Relaxed structures from a DFT study of the gas-phase silylation MoCl5 + SiH2Cl2 → Mo(SiHCl2)Cl4 + HCl

They can include metastable forms and fragments. Learned potentials proposed many of the starting structures.

A free molecule (6 Cl, 1 H, 1 Mo and 1 Si atoms, doublet), relaxed in ωB97X-D3(BJ):
9
pbc="F F F"
Mo 0.167 0.869 0.647
Cl -1.194 1.78 2.161
Cl 0.519 -0.939 2.01
Cl -1 1.783 -1.064
Cl 2.104 1.959 0.703
Cl -1.598 -1.221 -2.273
Si -0.303 -1.157 -0.717
H -0.284 -2.515 -0.165
Cl 1.589 -0.56 -1.301
